Relaxed structures from a DFT study of interstitial H in HfZrO4 (P21)

They can include metastable forms and reference structures, such as a clean host or a free molecule. Learned potentials proposed many of the starting structures, and made any amorphous part.

A periodic cell (HHf16O64Zr16, charge +1), relaxed in DD-RSH-CAM:
97
Lattice="-0.0046 0 10.5321 10.0993 0 5.2652 -0.0023 10.1551 5.266" pbc="T T T"
O 2.186 0.731 1.907
Zr 1.207 2.531 2.451
Zr 3.858 0.011 2.82
O 2.875 3.281 3.34
O 0.122 1.299 3.8
O 5.227 1.275 3.842
O 0.172 6.363 3.809
O 0.21 3.852 4.051
O 2.842 0.78 4.535
O 7.897 0.763 4.548
O 2.858 5.832 4.516
Hf 3.887 2.547 5.089
Hf 1.213 5.093 5.426
O 2.214 3.304 5.977
O 7.274 3.3 5.99
O 2.216 8.365 5.973
O 9.951 1.26 6.415
O 4.894 6.354 6.439
O 4.892 1.277 6.47
O 4.895 3.817 6.682
O 2.19 0.751 7.168
O 7.267 0.751 7.224
O 2.218 5.836 7.159
O 7.257 5.828 7.16
Zr 1.209 2.539 7.726
Zr 6.245 2.553 7.722
Zr 1.212 7.607 7.732
Zr 6.25 7.607 7.726
Zr 3.883 5.082 8.05
Zr 8.932 5.086 8.029
O 2.869 3.284 8.609
O 7.93 3.262 8.631
O 2.859 8.375 8.626
O 7.907 8.357 8.621
O 0.17 1.275 9.068
O 5.272 1.258 9.133
O 0.173 6.356 9.084
O 5.227 6.353 9.082
O 0.184 3.817 9.324
O 5.234 3.814 9.321
O 0.163 8.91 9.334
O 5.223 8.895 9.346
O 2.872 0.768 9.797
O 2.854 5.839 9.788
O 7.916 5.815 9.792
O 7.947 0.669 9.904
Hf 8.927 7.594 10.35
Hf 3.881 2.551 10.354
Hf 8.991 2.661 10.36
Hf 3.88 7.604 10.36
H 8.509 0.348 10.612
Hf 1.196 5.075 10.686
Hf 6.246 5.068 10.688
Hf 1.206 10.141 10.689
Hf 6.233 10.146 10.705
O 2.225 3.306 11.245
O 7.28 3.292 11.245
O 2.212 8.386 11.242
O 7.282 8.392 11.252
O 9.889 1.26 11.662
O 4.897 6.347 11.703
O 9.947 6.35 11.709
O 4.839 1.275 11.75
O 4.913 3.806 11.949
O 9.949 3.815 11.939
O 9.964 8.878 11.947
O 4.899 8.888 11.97
O 7.229 0.722 12.427
O 2.208 5.841 12.421
O 7.262 5.829 12.419
Zr 6.253 2.532 13.001
Zr 1.184 7.622 12.982
Zr 6.253 7.607 12.991
Zr 8.968 10.12 13.236
Zr 3.875 5.069 13.298
Zr 8.924 5.083 13.319
Zr 3.871 10.153 13.321
O 7.92 3.286 13.876
O 2.841 8.382 13.878
O 7.92 8.36 13.864
O 5.219 6.344 14.34
O 5.231 3.813 14.593
O 0.16 8.894 14.602
O 5.197 8.877 14.607
O 7.898 5.833 15.055
Hf 8.933 2.541 15.615
Hf 3.853 7.583 15.607
Hf 8.911 7.6 15.61
Hf 6.233 5.071 15.949
Hf 1.21 10.142 15.937
Hf 6.094 10.112 16.013
O 7.247 8.38 16.504
O 9.935 6.349 16.969
O 9.947 3.804 17.219
O 4.872 8.893 17.234
O 9.918 8.899 17.216
Zr 8.904 10.145 18.623

A periodic cell (HHf16O64Zr16, net moment 1 μB), relaxed in DD-RSH-CAM:
97
Lattice="-0.0046 0 10.5321 10.0993 0 5.2652 -0.0023 10.1551 5.266" pbc="T T T"
O 2.154 0.778 1.883
Zr 1.023 2.501 2.39
Zr 3.895 0.072 2.803
O 2.824 3.27 3.268
O 0.14 1.252 3.808
O 0.164 6.337 3.82
O 5.376 1.219 3.941
O 0.185 3.796 4.034
O 2.845 5.82 4.51
O 7.952 0.702 4.554
O 2.859 0.777 4.564
Hf 3.911 2.482 5.161
Hf 1.181 5.07 5.419
O 2.23 3.305 5.949
O 7.225 3.26 5.965
O 2.203 8.367 5.976
O 9.89 1.27 6.435
O 4.873 6.333 6.44
O 4.878 1.255 6.492
O 4.894 3.793 6.713
O 2.198 0.75 7.165
O 7.238 0.73 7.18
O 2.194 5.825 7.153
O 7.233 5.808 7.16
Zr 1.18 2.526 7.713
Zr 6.241 2.522 7.749
Zr 1.195 7.615 7.736
Zr 6.22 7.617 7.725
Zr 3.859 5.067 8.048
Zr 8.897 5.088 8.052
O 2.848 3.279 8.605
O 7.912 3.285 8.61
O 7.91 8.338 8.607
O 2.819 8.385 8.638
O 0.17 1.27 9.071
O 5.202 1.265 9.088
O 0.153 6.34 9.082
O 5.205 6.333 9.083
O 0.156 3.806 9.305
O 5.208 3.799 9.343
O 0.155 8.879 9.346
O 5.229 8.862 9.327
O 2.841 0.74 9.795
O 7.883 0.764 9.798
O 2.828 5.835 9.786
O 7.888 5.819 9.799
Hf 3.844 2.519 10.344
Hf 3.856 7.62 10.327
Hf 8.927 7.601 10.348
Hf 8.907 2.529 10.359
Hf 1.171 5.061 10.672
Hf 6.225 5.059 10.692
Hf 1.189 10.137 10.686
Hf 6.248 10.129 10.698
O 2.161 3.278 11.228
O 7.243 3.297 11.247
O 7.273 8.347 11.253
O 2.212 8.379 11.26
O 4.911 1.262 11.681
O 9.937 1.266 11.694
O 9.921 6.338 11.706
O 4.867 6.356 11.716
O 9.935 3.801 11.936
O 4.836 3.817 11.96
O 4.891 8.882 11.951
O 9.939 8.883 11.962
O 7.249 0.734 12.437
O 2.187 5.82 12.417
O 7.224 5.815 12.435
Zr 6.173 2.511 12.996
Zr 1.184 7.611 12.994
Zr 6.241 7.623 12.984
H 3.416 2.617 13.343
Zr 8.9 5.064 13.31
Zr 3.892 5.171 13.292
Zr 3.862 10.139 13.32
Zr 8.894 10.121 13.325
O 7.871 3.284 13.876
O 2.864 8.34 13.878
O 7.897 8.356 13.892
O 5.228 6.362 14.357
O 5.147 3.812 14.599
O 0.177 8.875 14.598
O 5.218 8.887 14.592
O 7.887 5.815 15.067
Hf 8.879 2.525 15.573
Hf 3.87 7.618 15.636
Hf 8.916 7.592 15.627
Hf 6.223 5.051 15.956
Hf 1.18 10.141 15.962
Hf 6.236 10.13 15.954
O 7.26 8.361 16.517
O 9.929 6.341 16.978
O 9.864 3.811 17.176
O 4.884 8.881 17.207
O 9.941 8.878 17.224
Zr 8.908 10.137 18.581

A periodic cell (HHf16O64Zr16, charge -1), relaxed in DD-RSH-CAM:
97
Lattice="-0.0046 0 10.5321 10.0993 0 5.2652 -0.0023 10.1551 5.266" pbc="T T T"
O 2.114 0.688 1.892
Zr 1.232 2.512 2.476
Zr 3.873 0.09 2.8
O 2.499 3.721 3.607
O 0.148 6.312 3.748
O 0.181 1.264 3.835
O 5.41 1.198 3.922
O 0.024 3.799 4.12
O 2.842 0.688 4.576
O 7.956 0.708 4.563
Hf 3.839 2.462 4.96
Hf 1.289 4.952 5.311
O 2.241 3.219 6.028
O 7.264 3.308 5.966
O 2.208 8.389 5.966
O 4.848 1.292 6.438
O 4.88 6.381 6.426
O 9.909 1.264 6.458
O 4.907 3.846 6.688
O 2.209 5.781 7.122
O 7.229 5.827 7.143
O 2.159 0.713 7.186
O 7.234 0.741 7.164
Zr 1.191 2.515 7.738
Zr 6.204 2.538 7.705
Zr 1.202 7.577 7.681
Zr 6.215 7.627 7.724
Zr 3.859 0.017 8.034
Zr 8.885 5.039 8.044
Zr 3.859 5.071 8.037
O 7.85 3.265 8.611
O 2.834 8.354 8.59
O 7.894 8.354 8.599
O 2.84 3.294 8.65
O 0.152 6.328 9.043
O 0.17 1.253 9.095
O 5.206 1.287 9.078
O 5.197 6.346 9.069
O 5.206 3.817 9.338
O 0.149 8.874 9.33
O 5.2 8.877 9.328
O 0.158 3.793 9.361
O 7.9 0.738 9.786
O 2.84 0.773 9.814
O 2.819 5.838 9.777
O 7.86 5.831 9.775
Hf 3.839 7.621 10.32
Hf 8.933 7.56 10.343
Hf 3.878 2.538 10.356
Hf 8.874 2.513 10.382
Hf 1.177 5.061 10.691
Hf 6.211 5.082 10.687
Hf 1.138 10.12 10.703
Hf 6.24 10.134 10.699
O 7.266 8.34 11.232
O 2.193 8.375 11.237
O 2.241 3.298 11.318
O 7.231 3.311 11.261
O 9.963 6.298 11.639
O 9.907 1.249 11.721
O 4.924 1.279 11.685
O 4.879 6.375 11.694
O 4.849 3.838 11.965
O 9.955 3.769 11.982
O 4.891 8.904 11.952
O 9.928 8.858 11.951
O 7.258 0.753 12.424
O 7.251 5.823 12.417
O 2.212 5.887 12.381
Zr 6.189 2.539 12.999
Zr 1.188 7.613 12.992
Zr 6.241 7.622 12.969
Zr 8.921 5.048 13.282
Zr 3.837 5.146 13.331
Zr 8.926 10.149 13.306
H 3.653 2.047 13.478
O 7.884 3.265 13.874
O 2.854 8.409 13.861
O 7.898 8.363 13.865
O 5.22 6.359 14.343
O 5.154 3.806 14.556
O 0.166 8.853 14.595
O 5.232 8.911 14.578
O 7.88 5.822 15.042
O 2.831 6.005 15.051
Hf 8.905 2.509 15.621
Hf 8.904 7.583 15.596
Hf 3.876 7.676 15.623
Hf 6.245 10.14 15.949
Hf 6.216 5.077 15.952
Hf 1.162 10.136 15.95
O 7.252 8.364 16.498
O 9.924 6.326 16.932
O 4.887 8.927 17.22
O 9.924 8.866 17.223
O 9.966 3.787 17.26
Zr 8.897 10.139 18.592

A periodic cell (HHf16O64Zr16, charge -2, net moment 1 μB), relaxed in DD-RSH-CAM:
97
Lattice="-0.0046 0 10.5321 10.0993 0 5.2652 -0.0023 10.1551 5.266" pbc="T T T"
O 2.036 0.344 2.037
Zr 1.372 2.386 2.272
O 2.845 3.301 3.458
O 0.192 1.298 3.846
O 0.161 6.389 3.807
O 5.229 1.264 3.851
O 0.108 3.891 4.142
O 2.862 0.77 4.542
O 7.872 0.781 4.53
O 2.84 5.809 4.516
Hf 3.88 2.535 5.113
Hf 1.177 0.037 5.406
Hf 1.199 5.07 5.434
O 2.176 8.26 5.918
O 2.233 3.305 6.049
O 7.287 3.292 6.005
O 4.892 6.323 6.42
O 9.781 1.193 6.501
O 4.877 1.256 6.468
O 4.901 3.79 6.751
O 7.204 0.712 7.199
O 2.19 0.756 7.194
O 2.206 5.803 7.188
O 7.259 5.813 7.172
Zr 1.22 7.643 7.7
Zr 6.242 7.586 7.716
Zr 1.178 2.547 7.753
Zr 6.232 2.511 7.77
Zr 8.942 0.012 8.062
Zr 3.857 5.051 8.099
Zr 8.951 5.056 8.062
Zr 3.883 10.122 8.068
O 7.893 3.29 8.622
O 2.898 8.319 8.611
O 7.899 8.368 8.61
O 2.821 3.249 8.721
O 0.142 1.283 9.096
O 5.225 1.26 9.117
O 5.211 6.332 9.059
O 0.155 6.388 9.077
O 0.171 8.909 9.327
O 5.222 8.883 9.336
O 0.214 3.842 9.367
O 5.176 3.787 9.411
O 2.953 0.582 9.834
O 7.897 0.752 9.8
O 7.892 5.834 9.793
O 2.817 5.902 9.767
Hf 8.958 2.538 10.343
Hf 3.861 7.605 10.364
Hf 8.925 7.603 10.358
Hf 3.745 2.47 10.468
Hf 1.18 0.012 10.713
Hf 6.255 5.019 10.703
Hf 1.193 5.147 10.735
Hf 6.239 10.141 10.71
H 1.655 1.974 10.908
O 2.203 8.441 11.22
O 7.25 8.361 11.229
O 7.316 3.28 11.27
O 2.579 3.837 11.495
O 4.879 1.23 11.742
O 9.93 1.293 11.73
O 4.9 6.309 11.656
O 9.942 6.332 11.704
O 9.907 8.844 11.935
O 9.957 3.813 12.003
O 4.886 8.857 11.959
O 5.027 3.779 12.059
O 7.242 0.724 12.429
O 7.281 5.825 12.43
O 2.201 6.038 12.44
Zr 6.285 2.514 13.05
Zr 6.228 7.573 12.992
Zr 1.167 7.694 12.998
Zr 3.753 4.979 13.228
Zr 8.901 0.005 13.331
Zr 8.94 5.09 13.328
Zr 3.877 10.138 13.325
O 7.941 3.299 13.914
O 7.9 8.347 13.871
O 2.863 8.366 13.862
O 5.186 6.312 14.299
O 0.15 8.919 14.595
O 5.242 8.858 14.586
O 5.236 3.78 14.658
O 7.886 5.841 15.07
Hf 3.866 7.567 15.578
Hf 8.912 7.628 15.601
Hf 8.962 2.548 15.662
Hf 6.217 10.139 15.946
Hf 6.236 5.05 15.957
O 7.25 8.363 16.504
O 9.907 6.376 16.985
O 10.013 3.803 17.19
O 4.881 8.858 17.214
O 9.91 8.926 17.201

A periodic cell (HHf16O64Zr16, charge -3), relaxed in DD-RSH-CAM:
97
Lattice="-0.0046 0 10.5321 10.0993 0 5.2652 -0.0023 10.1551 5.266" pbc="T T T"
O 1.848 0.168 2.097
Zr 1.491 2.278 2.323
Zr 3.829 0.059 2.681
O 2.741 3.441 3.553
O 5.232 1.283 3.849
O 0.153 6.391 3.779
O 0.185 1.319 3.863
O 0.045 3.928 4.213
O 2.816 0.84 4.482
O 7.879 0.784 4.527
O 2.845 5.851 4.524
Hf 3.881 2.549 5.092
Hf 1.174 0.051 5.398
Hf 1.224 5.065 5.441
O 2.152 8.227 5.885
O 7.288 3.304 6.012
O 2.252 3.313 6.097
O 4.899 6.337 6.41
O 9.79 1.206 6.491
O 4.869 1.264 6.452
O 4.898 3.796 6.749
O 7.206 0.711 7.188
O 2.198 0.757 7.199
O 2.207 5.807 7.209
O 7.258 5.813 7.181
Zr 6.216 7.607 7.714
Zr 1.228 7.688 7.688
Zr 6.216 2.515 7.784
Zr 1.196 2.552 7.778
Zr 8.956 0.027 8.041
Zr 3.845 5.027 8.125
Zr 8.955 5.03 8.061
O 7.892 3.269 8.62
O 2.907 8.314 8.595
O 7.897 8.372 8.594
O 2.817 3.234 8.781
O 5.195 6.339 9.047
O 5.228 1.24 9.092
O 0.16 1.282 9.116
O 0.155 6.404 9.059
O 0.161 8.924 9.322
O 5.232 8.903 9.307
O 0.214 3.845 9.393
O 5.204 3.788 9.4
O 7.918 0.751 9.788
O 7.871 5.833 9.788
O 2.821 5.889 9.789
O 2.975 0.507 9.88
Hf 3.867 7.628 10.328
Hf 8.912 7.585 10.341
Hf 8.952 2.543 10.363
Hf 3.721 2.394 10.582
Hf 6.239 5.015 10.698
Hf 6.231 10.148 10.687
Hf 1.2 5.133 10.759
H 1.722 1.872 10.973
O 7.231 8.352 11.208
O 2.207 8.461 11.202
O 7.321 3.298 11.282
O 2.551 3.809 11.547
O 4.905 6.325 11.644
O 5.025 1.215 11.691
O 9.944 1.296 11.742
O 9.949 6.321 11.684
O 9.848 8.825 11.898
O 4.877 8.872 11.937
O 9.973 3.806 12.045
O 5.02 3.781 12.078
O 7.291 0.725 12.419
O 7.288 5.834 12.432
O 2.208 6.058 12.436
Zr 6.296 2.51 13.048
Zr 6.23 7.583 12.969
Zr 1.165 7.7 12.989
Zr 3.747 5.003 13.239
Zr 8.913 0.01 13.332
Zr 8.948 5.099 13.32
Zr 3.886 10.142 13.318
O 2.87 8.367 13.838
O 7.944 3.304 13.92
O 7.898 8.356 13.866
O 5.188 6.318 14.291
O 5.259 8.854 14.55
O 0.147 8.91 14.576
O 5.222 3.795 14.652
O 7.89 5.839 15.071
Hf 3.875 7.586 15.569
Hf 8.919 7.624 15.587
Hf 8.963 2.558 15.681
Hf 6.26 10.114 15.907
Hf 6.238 5.061 15.967
Hf 1.156 10.125 15.973
O 7.252 8.344 16.499
O 9.914 6.378 16.973
O 10.039 3.786 17.221
O 4.864 8.865 17.165
O 9.908 8.927 17.188

A periodic cell (HHf16O64Zr16, net moment 1 μB), relaxed in DD-RSH-CAM:
97
Lattice="-0.0046 0 10.5321 10.0993 0 5.2652 -0.0023 10.1551 5.266" pbc="T T T"
O 2.201 0.708 1.902
Zr 1.216 2.52 2.431
Zr 3.871 0.003 2.824
O 2.937 3.243 3.307
O 0.131 1.257 3.794
O 5.243 1.27 3.839
O 0.178 6.354 3.858
O 0.382 3.742 3.981
O 2.85 0.77 4.541
O 2.859 5.813 4.512
O 7.904 0.775 4.555
Hf 3.892 2.548 5.074
Hf 1.176 5.096 5.402
O 2.237 3.306 5.979
O 7.274 3.292 5.99
O 2.213 8.352 5.968
O 9.954 1.25 6.414
O 4.879 6.343 6.433
O 4.893 1.277 6.468
O 4.896 3.815 6.674
O 2.195 5.834 7.144
O 2.193 0.747 7.169
O 7.264 0.751 7.229
O 7.238 5.834 7.153
Zr 1.215 2.544 7.713
Zr 6.233 2.541 7.717
Zr 1.203 7.603 7.733
Zr 6.282 7.57 7.748
Zr 3.861 5.079 8.032
Zr 8.918 5.005 8.122
O 7.936 3.213 8.626
O 2.882 3.272 8.606
O 2.849 8.376 8.624
O 7.902 8.422 8.621
O 5.267 1.25 9.129
O 0.187 1.285 9.078
O 0.162 6.352 9.075
O 5.164 6.354 9.066
O 0.2 3.823 9.295
O 5.244 3.813 9.311
O 0.161 8.89 9.341
O 5.214 8.891 9.374
O 2.874 0.759 9.801
O 2.827 5.839 9.778
O 7.77 5.989 9.758
O 7.94 0.674 9.912
Hf 9.012 2.688 10.328
Hf 8.908 7.619 10.347
Hf 3.89 2.546 10.352
Hf 3.862 7.602 10.357
H 8.501 0.38 10.623
Hf 1.178 5.073 10.691
Hf 6.232 5.081 10.689
Hf 1.194 10.146 10.687
Hf 6.239 10.15 10.706
O 2.239 3.306 11.236
O 2.208 8.391 11.249
O 7.293 3.334 11.25
O 7.289 8.424 11.28
O 9.907 1.28 11.671
O 4.888 6.351 11.698
O 9.91 6.355 11.714
O 4.842 1.272 11.75
O 4.911 3.803 11.938
O 9.971 3.829 11.919
O 4.899 8.887 11.983
O 9.97 8.88 11.954
O 7.236 0.739 12.419
O 2.213 5.83 12.426
O 7.249 5.839 12.427
Zr 6.264 2.541 12.989
Zr 1.166 7.608 12.981
Zr 6.25 7.612 13
Zr 8.964 10.12 13.242
Zr 3.875 5.054 13.3
Zr 8.918 5.087 13.305
Zr 3.863 10.142 13.323
Zr 8.916 0.024 13.352
O 7.935 3.284 13.871
O 2.837 8.369 13.876
O 7.915 8.363 13.879
O 5.219 6.341 14.34
O 5.257 3.81 14.587
O 0.163 8.899 14.595
O 5.19 8.869 14.618
O 7.903 5.83 15.053
Hf 8.949 2.555 15.616
Hf 3.848 7.567 15.607
Hf 8.919 7.59 15.626
Hf 1.212 10.137 15.941
Hf 6.247 5.072 15.96
Hf 6.092 10.099 16.024
O 7.251 8.379 16.507
O 9.972 6.373 16.964
O 9.949 3.783 17.169
O 9.916 8.909 17.223
O 4.886 8.878 17.254
